Relaxed point defects in Mg2NBr (Pna21)

Each is one defect in a periodic cell, named by the atoms that it adds and removes. Nearby atoms may have rearranged, and its site needn't be the most stable one. Unless it was free, the lattice is the bulk crystal's, which may come from another functional.

Cu in place of one Mg atom (Br16CuMg31N16, charge +3, atomic moments summing to 1.3 μB), loosely relaxed in r2SCAN:
64
Lattice="-6.3721 -7.8761 6.1305 6.3721 -7.8761 6.1305 -6.3721 7.8761 6.1305" pbc="T T T"
Mg 1.244 -2.055 2.219
Mg -3.475 -3.656 4.887
Mg 2.25 -6.384 5.698
Mg -0.946 -5.511 5.668
Mg -4.124 1.488 5.82
Mg -0.43 -0.876 5.862
Br -2.906 -1.085 6.05
Br -5.948 4.961 6.025
N 0.388 -6.918 6.107
N 3.555 -4.944 6.14
Br -5.896 -3.128 6.062
Br 0.531 -3.145 6.08
N -6.002 0.985 6.124
N -2.803 2.944 6.08
N -2.807 -5.001 6.18
Mg -3.909 -6.603 6.401
N -5.999 -7.285 6.74
N -6.1 -7.917 7.88
Mg 0.225 -7.372 8.031
Mg 3.194 -4.36 8.006
Mg -2.83 -4.275 8.035
Mg -2.962 3.457 7.994
Mg -6.242 0.577 8.058
Mg 3.48 -9.208 8.606
Mg 0.786 -10.523 8.821
Mg -5.468 -2.421 8.775
Mg 0.859 -2.415 8.802
Mg -8.678 -1.423 8.819
Mg -2.164 -9.303 8.86
Mg -2.379 -1.296 8.85
N -0.412 -0.862 9.039
N 2.727 -10.897 9.135
N -3.519 -10.732 9.116
Br -3.406 -6.838 9.149
Br -6.876 -4.824 9.059
Br -3.711 1.048 9.128
Br -6.871 3.074 9.135
N -0.277 -8.896 9.194
Br 2.772 -6.849 9.196
Br -0.39 -4.854 9.156
N -3.564 -2.846 9.183
N -6.779 -0.979 9.166
Cu -6.03 -7.29 9.821
Mg -3.292 -11.319 11.02
Mg -0.258 -0.625 11.042
Mg -0.143 -8.425 11.119
Mg -3.449 -3.487 11.057
Mg -9.769 -3.431 11.057
Mg -6.523 -0.562 11.084
Mg -7.316 -5.377 11.721
Mg -3.979 -6.521 11.815
Mg -0.93 -5.463 11.819
N -5.997 -6.957 11.916
Br -2.701 -8.889 12.196
N -2.814 -4.975 12.201
Br -5.913 -3.029 12.2
Br -2.674 -0.932 12.167
Br -9.103 -1.017 12.252
Mg -0.928 -13.288 12.516
Mg -2.93 -4.493 14.121
Mg -6.064 -7.132 14.193
N -3.634 -10.737 15.313
Br -3.717 -6.875 15.292
Br -6.911 -4.978 15.329

Cu in place of one Mg atom (Br16CuMg31N16, charge +2, atomic moments summing to 2.3 μB), relaxed in r2SCAN:
64
Lattice="-6.3721 -7.8761 6.1305 6.3721 -7.8761 6.1305 -6.3721 7.8761 6.1305" pbc="T T T"
Mg 0.935 -2.524 2.617
Mg -2.376 -1.344 2.657
N -0.361 -0.95 2.934
Mg -0.203 -0.48 4.945
Mg -3.392 -3.453 4.951
Mg 2.282 -6.414 5.744
Mg -3.985 -6.544 5.804
Mg -0.891 -5.381 5.757
Mg -4.045 1.428 5.782
Br 0.476 -2.903 6.02
Br -2.666 -0.98 6.032
N 0.384 -6.87 6.113
N -2.816 -4.969 6.114
N 3.554 -4.929 6.136
Br -5.866 -2.994 6.088
N -5.963 0.998 6.121
N -2.78 2.94 6.12
Br -5.887 4.916 6.091
N -5.969 -6.945 6.227
Cu -6.073 -7.498 7.98
Mg 0.206 -7.348 8.039
Mg -3.016 -4.443 8.027
Mg -6.172 0.525 8.049
Mg 3.376 -4.454 8.065
Mg -2.917 3.408 8.056
Mg 0.885 -10.375 8.81
Mg -2.29 -9.318 8.849
Mg -5.523 -2.519 8.831
Mg 0.863 -2.471 8.798
Mg -8.688 -1.436 8.812
Mg -2.322 -1.424 8.815
Br -3.759 -6.938 9.126
Br -6.889 -4.89 9.129
Br -0.527 -4.898 9.12
Br -3.685 0.976 9.138
Br -6.865 2.998 9.144
N -3.554 -10.822 9.177
N 2.813 -10.78 9.164
N -0.379 -8.87 9.184
Br 2.685 -6.878 9.162
N -3.596 -2.922 9.18
N -6.775 -0.998 9.187
N -0.41 -0.978 9.182
Mg -3.388 -11.284 11.111
Mg -0.187 -8.4 11.113
Mg -9.765 -3.432 11.095
Mg -3.396 -3.419 11.104
Mg -0.232 -0.578 11.114
Mg -6.571 -0.523 11.116
Mg -4.068 -6.424 11.898
Mg -7.24 -5.354 11.855
Mg -0.881 -5.401 11.863
Mg -0.902 -13.252 12.054
Br -2.681 -8.83 12.217
N -5.984 -6.863 12.229
N -2.782 -4.938 12.236
Br -5.88 -2.966 12.223
Br -9.052 -1.005 12.232
Br -2.682 -0.948 12.212
Mg -6.193 -7.335 14.164
Mg -2.963 -4.435 14.159
N -3.605 -10.796 15.308
Br -3.693 -6.895 15.311
Br -6.844 -4.941 15.383

Cu in place of one Mg atom (Br16CuMg31N16, charge +1, atomic moments summing to 1.6 μB), relaxed in r2SCAN:
64
Lattice="-6.3721 -7.8761 6.1305 6.3721 -7.8761 6.1305 -6.3721 7.8761 6.1305" pbc="T T T"
Mg 0.903 -2.496 2.696
Mg -2.28 -1.427 2.727
N -0.362 -0.989 3.065
Mg -3.388 -3.414 4.999
Mg -0.088 -0.531 4.974
Mg 2.291 -6.433 5.737
Mg -4.101 1.436 5.727
Mg -4.049 -6.444 5.809
Mg -0.882 -5.383 5.762
N -5.966 -6.897 6.102
N 0.385 -6.881 6.098
N 3.592 -4.969 6.097
N -2.779 -4.932 6.112
Br -5.857 -2.974 6.073
Br 0.496 -2.945 6.075
Br -2.624 -0.934 6.062
N -6.013 0.987 6.093
N -2.819 2.926 6.098
Br -5.928 4.872 6.077
Mg -6.116 -7.372 8.029
Mg 0.184 -7.381 8.018
Mg -2.989 -4.491 8.043
Mg 3.376 -4.484 8.016
Mg -6.172 0.485 8.015
Mg -2.997 3.402 8.031
Mg 0.894 -10.348 8.848
Mg -2.318 -9.325 8.813
Mg -5.488 -2.493 8.8
Mg 0.895 -2.501 8.795
Mg -8.659 -1.505 8.754
Mg -2.283 -1.45 8.792
Br -3.662 -6.918 9.059
Br 2.686 -6.917 9.139
Br -3.682 0.956 9.129
Br -6.859 2.947 9.113
N -3.575 -10.838 9.172
N 2.807 -10.803 9.192
N -0.407 -8.886 9.169
Br -6.849 -4.937 9.178
Br -0.515 -4.919 9.183
N -3.572 -2.941 9.162
N -6.77 -1.019 9.156
N -0.374 -0.998 9.155
Mg -3.339 -11.301 11.1
Mg -0.281 -8.413 11.098
Mg -9.781 -3.427 11.078
Mg -3.462 -3.355 11.093
Mg -6.613 -0.496 11.068
Mg -0.19 -0.529 11.095
Mg -0.893 -5.402 11.841
Mg -7.291 -5.305 11.837
Mg -0.878 -13.298 11.889
Br -2.687 -8.928 12.211
Cu -4.343 -5.953 12.189
Br -5.884 -2.948 12.212
Br -9.07 -1.027 12.192
Br -2.688 -1.015 12.211
N -5.923 -6.796 12.256
N -2.861 -4.943 12.272
Mg -6.1 -7.319 14.25
Mg -2.954 -4.502 14.302
Br -6.845 -4.932 15.229
N -3.585 -10.844 15.286
Br -3.652 -6.907 15.308

Cu in place of one Mg atom (Br40CuMg79N40, charge -1), relaxed in r2SCAN:
160
Lattice="0 15.7522 0 6.3721 7.8761 -12.2609 -12.7442 7.8761 -6.1305" pbc="T T T"
Cu -6.347 15.799 -16.848
Mg -6.169 24.151 -16.49
Mg -2.952 27.076 -16.507
Mg -3.002 19.164 -16.439
Mg -5.409 29.119 -15.828
Mg -2.285 14.345 -15.68
Mg -5.504 21.137 -15.663
Mg -2.296 22.179 -15.71
N -3.548 12.833 -15.37
N -6.791 14.701 -15.388
Br -0.446 18.74 -15.374
Br -6.865 18.832 -15.358
N -0.39 22.632 -15.354
Br -3.662 24.621 -15.381
Br -6.851 26.582 -15.39
Br -0.475 26.588 -15.382
N -0.366 14.752 -15.338
Br -3.551 16.75 -15.303
N -3.582 20.71 -15.329
N -6.766 22.652 -15.338
Mg -6.521 15.361 -13.565
Mg -3.414 12.336 -13.449
Mg 3.019 12.313 -13.415
Mg -0.204 15.244 -13.419
Mg -3.38 20.232 -13.409
Mg 2.976 20.185 -13.447
Mg -6.576 23.146 -13.425
Mg -0.194 23.125 -13.435
Mg -4.057 17.242 -12.679
Mg -7.247 18.282 -12.699
Mg 2.293 9.335 -12.607
Mg -0.891 10.374 -12.64
Mg 2.296 17.2 -12.622
Mg -0.891 18.246 -12.638
Mg 5.485 18.216 -12.645
Mg -4.074 25.095 -12.638
Mg -7.244 26.147 -12.648
Mg 5.473 10.297 -12.428
Br 3.589 22.617 -12.388
N -2.796 10.832 -12.298
Br -5.882 12.815 -12.32
Br 0.496 12.796 -12.31
Br -9.046 14.79 -12.307
Br -2.688 14.768 -12.288
Br 3.686 14.777 -12.308
N -5.965 16.801 -12.315
N 0.389 16.759 -12.277
N -9.155 18.696 -12.294
N -2.783 18.721 -12.268
N 3.582 18.683 -12.292
Br -5.869 20.716 -12.277
Br 0.474 20.663 -12.312
Br -9.065 22.664 -12.311
Br -2.686 22.676 -12.297
N 0.383 24.636 -12.282
N -5.976 24.651 -12.277
N -9.153 26.588 -12.296
N 3.566 10.817 -12.236
Mg 0.198 8.392 -10.362
Mg -9.355 11.298 -10.368
Mg -2.99 11.327 -10.381
Mg -6.19 16.261 -10.416
Mg 0.194 16.277 -10.356
Mg -9.331 19.186 -10.377
Mg -2.989 19.188 -10.351
Mg 3.413 19.191 -10.371
Mg -6.18 24.155 -10.361
Mg 3.4 11.314 -10.315
Mg 4.062 6.445 -9.641
Mg -5.488 13.277 -9.601
Mg 0.876 13.281 -9.568
Mg -8.675 14.287 -9.568
Mg -2.307 14.316 -9.564
Mg 4.079 14.304 -9.554
Mg 0.885 21.141 -9.578
Mg -5.484 21.157 -9.559
Mg -8.676 22.197 -9.564
Mg -2.3 22.182 -9.562
Br -3.681 8.867 -9.248
Br 2.672 8.861 -9.242
Br -6.864 10.846 -9.231
Br -0.509 10.843 -9.248
N -9.951 12.797 -9.205
N -3.587 12.826 -9.223
N 2.773 12.84 -9.207
N -6.769 14.762 -9.24
N -0.403 14.767 -9.21
Br -10.042 16.736 -9.245
Br -3.691 16.741 -9.244
Br 2.688 16.741 -9.247
Br -6.855 18.719 -9.246
Br -0.497 18.717 -9.229
N -9.94 20.691 -9.233
N -3.581 20.7 -9.205
N 2.79 20.703 -9.24
N -6.767 22.642 -9.212
N -0.395 22.629 -9.219
Br -10.037 24.611 -9.246
Mg -6.582 7.372 -7.29
Mg -0.183 7.364 -7.302
Mg -9.785 12.27 -7.286
Mg -3.394 12.32 -7.31
Mg 2.983 12.335 -7.297
Mg -6.567 15.251 -7.321
Mg -0.196 15.253 -7.291
Mg -9.75 20.184 -7.318
Mg -3.381 20.204 -7.288
Mg 3.021 20.232 -7.319
Mg -4.076 9.327 -6.51
Mg 2.315 9.324 -6.505
Mg -7.27 10.359 -6.471
Mg -0.882 10.356 -6.5
Mg -10.437 17.202 -6.494
Mg -4.062 17.208 -6.501
Mg 2.306 17.223 -6.501
Mg -7.244 18.237 -6.516
Mg -0.873 18.247 -6.476
Mg -10.446 9.27 -6.326
Br -12.246 20.568 -6.262
Br 0.507 4.924 -6.182
Br -2.685 6.905 -6.179
N -12.351 8.825 -6.198
N 0.406 8.874 -6.154
N -2.791 10.81 -6.166
Br -12.25 12.793 -6.181
Br -5.879 12.798 -6.192
Br 0.492 12.791 -6.186
Br -9.059 14.771 -6.189
Br -2.694 14.775 -6.19
N -12.341 16.74 -6.156
N -5.967 16.75 -6.161
N -9.145 18.684 -6.161
Br -5.863 20.67 -6.174
Br -9.043 22.623 -6.183
N -5.976 8.878 -6.143
N -9.171 10.795 -6.101
N 0.406 16.756 -6.141
N -2.782 18.694 -6.145
Mg -6.159 8.39 -4.22
Mg 0.221 8.37 -4.236
Mg -2.985 11.297 -4.247
Mg -6.164 16.262 -4.242
Mg 0.223 16.266 -4.214
Mg -2.957 19.175 -4.219
Mg -5.465 5.388 -3.418
Mg 0.883 5.36 -3.423
Mg -2.287 6.419 -3.427
Mg -5.484 13.266 -3.448
Mg 0.894 13.252 -3.447
Mg -2.3 14.292 -3.448
Br -0.491 2.953 -3.112
N -3.562 4.931 -3.073
N -0.381 6.866 -3.086
Br -3.665 8.85 -3.114
Br -0.498 10.811 -3.15
N -3.582 12.805 -3.106
N -0.395 14.729 -3.111
Br -3.681 16.735 -3.123
Mg -0.18 7.347 -1.163
Mg -0.219 15.198 -1.181

Cu in place of one Mg atom (Br40CuMg79N40, atomic moments summing to 0.8 μB), relaxed in r2SCAN:
160
Lattice="0 15.7522 0 6.3721 7.8761 -12.2609 -12.7442 7.8761 -6.1305" pbc="T T T"
Cu -6.318 15.883 -16.769
Mg -6.158 24.147 -16.489
Mg -2.945 27.065 -16.5
Mg -3.007 19.156 -16.449
Mg -5.424 29.022 -15.77
Mg -2.283 14.334 -15.665
Mg -5.503 21.137 -15.658
Mg -2.303 22.173 -15.709
N -3.546 12.822 -15.354
N -6.783 14.733 -15.432
Br -0.47 18.724 -15.378
Br -6.863 18.799 -15.376
N -0.399 22.628 -15.355
Br -3.67 24.621 -15.375
Br -6.857 26.62 -15.383
Br -0.479 26.588 -15.37
N -0.368 14.749 -15.335
Br -3.592 16.729 -15.321
N -3.585 20.698 -15.335
N -6.768 22.65 -15.34
Mg -6.544 15.296 -13.516
Mg -3.381 12.332 -13.433
Mg 3.007 12.318 -13.415
Mg -0.192 15.242 -13.417
Mg -3.38 20.22 -13.415
Mg 2.975 20.188 -13.443
Mg -6.573 23.139 -13.424
Mg -0.204 23.121 -13.436
Mg -4.059 17.223 -12.68
Mg -7.254 18.263 -12.699
Mg 2.283 9.34 -12.615
Mg -0.889 10.368 -12.631
Mg 2.298 17.203 -12.622
Mg -0.891 18.241 -12.638
Mg 5.481 18.22 -12.641
Mg -4.072 25.089 -12.632
Mg -7.257 26.13 -12.632
Mg 5.465 10.327 -12.49
Br -5.881 12.844 -12.362
N -2.791 10.823 -12.285
Br 0.504 12.789 -12.311
Br -9.026 14.787 -12.348
Br -2.68 14.773 -12.301
Br 3.686 14.769 -12.302
N -5.971 16.772 -12.332
N 0.393 16.758 -12.276
N -9.156 18.693 -12.295
N -2.789 18.705 -12.274
N 3.582 18.69 -12.286
Br -5.871 20.691 -12.301
Br 0.486 20.668 -12.312
Br 3.654 22.643 -12.337
Br -9.067 22.662 -12.306
Br -2.693 22.663 -12.304
N -5.976 24.646 -12.277
N 0.384 24.628 -12.28
N -9.163 26.575 -12.285
N 3.567 10.813 -12.246
Mg 0.183 8.385 -10.363
Mg -9.36 11.294 -10.361
Mg -2.981 11.314 -10.367
Mg -6.184 16.256 -10.416
Mg 0.196 16.27 -10.358
Mg -9.334 19.181 -10.376
Mg -2.995 19.183 -10.357
Mg 3.396 19.2 -10.37
Mg -6.172 24.147 -10.359
Mg 3.399 11.323 -10.328
Mg 3.994 6.483 -9.589
Mg -5.485 13.274 -9.584
Mg 0.881 13.279 -9.57
Mg -8.674 14.287 -9.554
Mg -2.303 14.308 -9.568
Mg 4.074 14.313 -9.554
Mg -5.486 21.148 -9.564
Mg 0.867 21.133 -9.569
Mg -8.673 22.186 -9.565
Mg -2.306 22.179 -9.559
Br -10.04 16.722 -9.252
Br -3.695 16.731 -9.258
Br 2.697 16.749 -9.255
Br -6.855 18.702 -9.261
Br -3.682 8.866 -9.243
Br 2.686 8.865 -9.242
Br -6.864 10.847 -9.244
Br -0.492 10.84 -9.242
N -9.953 12.798 -9.204
N -3.585 12.82 -9.223
N 2.78 12.839 -9.206
N -6.768 14.76 -9.243
N -0.4 14.761 -9.212
Br -0.497 18.714 -9.242
N -9.946 20.687 -9.23
N -3.584 20.693 -9.207
N 2.781 20.705 -9.224
N -6.767 22.635 -9.213
N -0.401 22.628 -9.212
Br -10.059 24.605 -9.2
Mg -6.57 7.367 -7.294
Mg -0.2 7.364 -7.293
Mg -9.783 12.269 -7.289
Mg -3.395 12.319 -7.306
Mg 2.986 12.336 -7.295
Mg -6.57 15.247 -7.321
Mg -0.2 15.247 -7.294
Mg -9.75 20.182 -7.317
Mg -3.385 20.199 -7.289
Mg 2.987 20.211 -7.303
Mg -4.077 9.325 -6.503
Mg 2.302 9.332 -6.493
Mg -7.272 10.355 -6.476
Mg -0.89 10.356 -6.496
Mg -10.436 17.195 -6.491
Mg -4.069 17.207 -6.505
Mg 2.302 17.21 -6.51
Mg -7.248 18.235 -6.517
Mg -0.881 18.242 -6.495
Mg -10.399 9.218 -6.371
Br 0.502 4.924 -6.164
Br -2.692 6.896 -6.171
N -2.796 10.811 -6.158
Br -12.258 12.746 -6.169
Br -5.896 12.787 -6.196
Br 0.494 12.79 -6.188
Br -9.075 14.755 -6.191
Br -2.702 14.776 -6.192
N -12.344 16.745 -6.153
N -5.973 16.747 -6.162
N -9.152 18.685 -6.159
Br -12.252 20.641 -6.202
Br -5.874 20.671 -6.174
Br -9.051 22.62 -6.157
N -12.356 8.8 -6.123
N -5.981 8.876 -6.143
N 0.398 8.873 -6.148
N -9.187 10.776 -6.113
N 0.4 16.755 -6.147
N -2.785 18.689 -6.142
Mg -6.159 8.383 -4.222
Mg 0.212 8.375 -4.229
Mg -2.988 11.298 -4.239
Mg -6.172 16.257 -4.244
Mg 0.21 16.268 -4.227
Mg -2.969 19.17 -4.219
Mg 0.894 13.255 -3.466
Mg -2.308 14.293 -3.467
Mg -5.466 5.387 -3.424
Mg 0.884 5.368 -3.418
Mg -2.29 6.42 -3.428
Mg -5.491 13.264 -3.447
Br -0.494 2.928 -3.058
N -3.563 4.93 -3.073
N -0.385 6.867 -3.08
Br -3.671 8.85 -3.106
Br -0.491 10.824 -3.115
N -3.585 12.811 -3.098
N -0.398 14.737 -3.109
Br -3.683 16.729 -3.105
Mg -0.195 7.354 -1.161
Mg -0.23 15.184 -1.193
